Relaxed structures: MgScPt

Biaxial strain was applied to MgScPt in the (001) plane. Positive strain is tensile. Indices refer to the conventional cell of the ordered crystal (Cmcm). The atoms and the rest of the lattice relaxed, so that the only stress is the imposed one.

MgScPt (Cmcm), relaxed in BEEF-vdW (VASP):
{"group": "Cmcm", "cell": {"a": 4.4, "b": 9.214, "c": 5.666}, "sites": [["Mg", "4a", 0, 0, 0], ["Pt", "4c", 0, 0.3874, 0.75], ["Sc", "4c", 0, 0.2992, 0.25]]}

MgScPt (Cmcm), relaxed in HSE06 (our DFT code):
{"group": "Cmcm", "cell": {"a": 4.316, "b": 9.334, "c": 5.564}, "sites": [["Mg", "4a", 0, 0, 0], ["Pt", "4c", 0, 0.3945, 0.75], ["Sc", "4c", 0, 0.2957, 0.25]]}

MgScPt (Cmcm), relaxed in rev-vdW-DF2 (CP2K):
{"group": "Cmcm", "cell": {"a": 4.384, "b": 9.105, "c": 5.625}, "sites": [["Mg", "4a", 0, 0, 0], ["Pt", "4c", 0, 0.3871, 0.25], ["Sc", "4c", 0, 0.2994, 0.75]]}

MgScPt (Cmcm), -1.5% biaxial strain in the (001) plane, relaxed in r2SCAN (our DFT code):
{"group": "Cmcm", "cell": {"a": 4.262, "b": 9.113, "c": 5.67}, "sites": [["Mg", "4a", 0, 0, 0], ["Pt", "4c", 0, 0.39, 0.75], ["Sc", "4c", 0, 0.2985, 0.25]]}

MgScPt (Cmcm), -1.5% biaxial strain in the (001) plane, relaxed in PBEsol (our DFT code):
{"group": "Cmcm", "cell": {"a": 4.27, "b": 8.973, "c": 5.639}, "sites": [["Mg", "4a", 0, 0, 0], ["Pt", "4c", 0, 0.3881, 0.25], ["Sc", "4c", 0, 0.2997, 0.75]]}

MgScPt (Cmcm), -1.5% biaxial strain in the (001) plane, relaxed in BEEF-vdW (VASP):
{"group": "Cmcm", "cell": {"a": 4.334, "b": 9.073, "c": 5.754}, "sites": [["Mg", "4a", 0, 0, 0], ["Pt", "4c", 0, 0.3854, 0.25], ["Sc", "4c", 0, 0.3013, 0.75]]}

MgScPt (Cmcm), -1.5% biaxial strain in the (001) plane, relaxed in r2SCAN+SOC (our DFT code):
{"group": "Cmcm", "cell": {"a": 4.271, "b": 9.085, "c": 5.654}, "sites": [["Mg", "4a", 0, 0, 0], ["Pt", "4c", 0, 0.3902, 0.75], ["Sc", "4c", 0, 0.2988, 0.25]]}

MgScPt (Cmcm), -1.5% biaxial strain in the (001) plane, relaxed in HSE06 (our DFT code):
{"group": "Cmcm", "cell": {"a": 4.254, "b": 9.188, "c": 5.647}, "sites": [["Mg", "4a", 0, 0, 0], ["Pt", "4c", 0, 0.3929, 0.25], ["Sc", "4c", 0, 0.2972, 0.75]]}

MgScPt (Cmcm), -1.5% biaxial strain in the (001) plane, relaxed in rev-vdW-DF2 (CP2K):
{"group": "Cmcm", "cell": {"a": 4.319, "b": 8.965, "c": 5.715}, "sites": [["Mg", "4a", 0, 0, 0], ["Pt", "4c", 0, 0.3849, 0.75], ["Sc", "4c", 0, 0.3017, 0.25]]}

MgScPt (Cmcm), -3% biaxial strain in the (001) plane, relaxed in r2SCAN (our DFT code):
{"group": "Cmcm", "cell": {"a": 4.197, "b": 8.974, "c": 5.777}, "sites": [["Mg", "4a", 0, 0, 0], ["Pt", "4c", 0, 0.3878, 0.75], ["Sc", "4c", 0, 0.3009, 0.25]]}

MgScPt (Cmcm), -3% biaxial strain in the (001) plane, relaxed in PBEsol (our DFT code):
{"group": "Cmcm", "cell": {"a": 4.205, "b": 8.836, "c": 5.743}, "sites": [["Mg", "4a", 0, 0, 0], ["Pt", "4c", 0, 0.3855, 0.25], ["Sc", "4c", 0, 0.3022, 0.75]]}

MgScPt (Cmcm), -3% biaxial strain in the (001) plane, relaxed in BEEF-vdW (VASP):
{"group": "Cmcm", "cell": {"a": 4.268, "b": 8.935, "c": 5.858}, "sites": [["Mg", "4a", 0, 0, 0], ["Pt", "4c", 0, 0.3831, 0.25], ["Sc", "4c", 0, 0.3038, 0.75]]}

MgScPt (Cmcm), -3% biaxial strain in the (001) plane, relaxed in r2SCAN+SOC (our DFT code):
{"group": "Cmcm", "cell": {"a": 4.206, "b": 8.947, "c": 5.759}, "sites": [["Mg", "4a", 0, 0, 0], ["Pt", "4c", 0, 0.3879, 0.25], ["Sc", "4c", 0, 0.3009, 0.75]]}

MgScPt (Cmcm), -3% biaxial strain in the (001) plane, relaxed in HSE06 (our DFT code):
{"group": "Cmcm", "cell": {"a": 4.189, "b": 9.048, "c": 5.738}, "sites": [["Mg", "4a", 0, 0, 0], ["Pt", "4c", 0, 0.391, 0.75], ["Sc", "4c", 0, 0.2989, 0.25]]}

MgScPt (Cmcm), -3% biaxial strain in the (001) plane, relaxed in rev-vdW-DF2 (CP2K):
{"group": "Cmcm", "cell": {"a": 4.253, "b": 8.828, "c": 5.819}, "sites": [["Mg", "4a", 0, 0, 0], ["Pt", "4c", 0, 0.3826, 0.25], ["Sc", "4c", 0, 0.3042, 0.75]]}

MgScPt (Cmcm), -4.5% biaxial strain in the (001) plane, relaxed in r2SCAN (our DFT code):
{"group": "Cmcm", "cell": {"a": 4.132, "b": 8.835, "c": 5.898}, "sites": [["Mg", "4a", 0, 0, 0], ["Pt", "4c", 0, 0.3855, 0.25], ["Sc", "4c", 0, 0.3033, 0.75]]}

MgScPt (Cmcm), -4.5% biaxial strain in the (001) plane, relaxed in PBEsol (our DFT code):
{"group": "Cmcm", "cell": {"a": 4.14, "b": 8.7, "c": 5.86}, "sites": [["Mg", "4a", 0, 0, 0], ["Pt", "4c", 0, 0.3829, 0.75], ["Sc", "4c", 0, 0.3048, 0.25]]}

MgScPt (Cmcm), -4.5% biaxial strain in the (001) plane, relaxed in BEEF-vdW (VASP):
{"group": "Cmcm", "cell": {"a": 4.202, "b": 8.797, "c": 5.973}, "sites": [["Mg", "4a", 0, 0, 0], ["Pt", "4c", 0, 0.3807, 0.75], ["Sc", "4c", 0, 0.3064, 0.25]]}

MgScPt (Cmcm), -4.5% biaxial strain in the (001) plane, relaxed in r2SCAN+SOC (our DFT code):
{"group": "Cmcm", "cell": {"a": 4.141, "b": 8.808, "c": 5.876}, "sites": [["Mg", "4a", 0, 0, 0], ["Pt", "4c", 0, 0.3856, 0.25], ["Sc", "4c", 0, 0.3033, 0.75]]}

MgScPt (Cmcm), -4.5% biaxial strain in the (001) plane, relaxed in HSE06 (our DFT code):
{"group": "Cmcm", "cell": {"a": 4.124, "b": 8.908, "c": 5.862}, "sites": [["Mg", "4a", 0, 0, 0], ["Pt", "4c", 0, 0.3883, 0.75], ["Sc", "4c", 0, 0.3014, 0.25]]}

MgScPt (Cmcm), -4.5% biaxial strain in the (001) plane, relaxed in rev-vdW-DF2 (CP2K):
{"group": "Cmcm", "cell": {"a": 4.188, "b": 8.692, "c": 5.931}, "sites": [["Mg", "4a", 0, 0, 0], ["Pt", "4c", 0, 0.3805, 0.25], ["Sc", "4c", 0, 0.3065, 0.75]]}

MgScPt (Cmcm), -4.5% biaxial strain in the (001) plane, other dimensions held, relaxed in r2SCAN (our DFT code):
{"group": "Cmcm", "cell": {"a": 4.132, "b": 8.835, "c": 5.585}, "sites": [["Mg", "4a", 0, 0, 0], ["Pt", "4c", 0, 0.3884, 0.25], ["Sc", "4c", 0, 0.3005, 0.75]]}

MgScPt (Cmcm), -4.5% biaxial strain in the (001) plane, other dimensions held, relaxed in PBEsol (our DFT code):
{"group": "Cmcm", "cell": {"a": 4.14, "b": 8.7, "c": 5.553}, "sites": [["Mg", "4a", 0, 0, 0], ["Pt", "4c", 0, 0.3861, 0.75], ["Sc", "4c", 0, 0.3017, 0.25]]}

MgScPt (Cmcm), -4.5% biaxial strain in the (001) plane, other dimensions held, relaxed in BEEF-vdW (VASP):
{"group": "Cmcm", "cell": {"a": 4.202, "b": 8.797, "c": 5.666}, "sites": [["Mg", "4a", 0, 0, 0], ["Pt", "4c", 0, 0.3836, 0.75], ["Sc", "4c", 0, 0.3035, 0.25]]}

MgScPt (Cmcm), -4.5% biaxial strain in the (001) plane, other dimensions held, relaxed in r2SCAN+SOC (our DFT code):
{"group": "Cmcm", "cell": {"a": 4.141, "b": 8.808, "c": 5.568}, "sites": [["Mg", "4a", 0, 0, 0], ["Pt", "4c", 0, 0.3884, 0.25], ["Sc", "4c", 0, 0.3006, 0.75]]}

MgScPt (Cmcm), -4.5% biaxial strain in the (001) plane, other dimensions held, relaxed in HSE06 (our DFT code):
{"group": "Cmcm", "cell": {"a": 4.124, "b": 8.908, "c": 5.564}, "sites": [["Mg", "4a", 0, 0, 0], ["Pt", "4c", 0, 0.3915, 0.75], ["Sc", "4c", 0, 0.2987, 0.25]]}

MgScPt (Cmcm), -4.5% biaxial strain in the (001) plane, other dimensions held, relaxed in rev-vdW-DF2 (CP2K):
{"group": "Cmcm", "cell": {"a": 4.188, "b": 8.692, "c": 5.626}, "sites": [["Mg", "4a", 0, 0, 0], ["Pt", "4c", 0, 0.3832, 0.25], ["Sc", "4c", 0, 0.3037, 0.75]]}
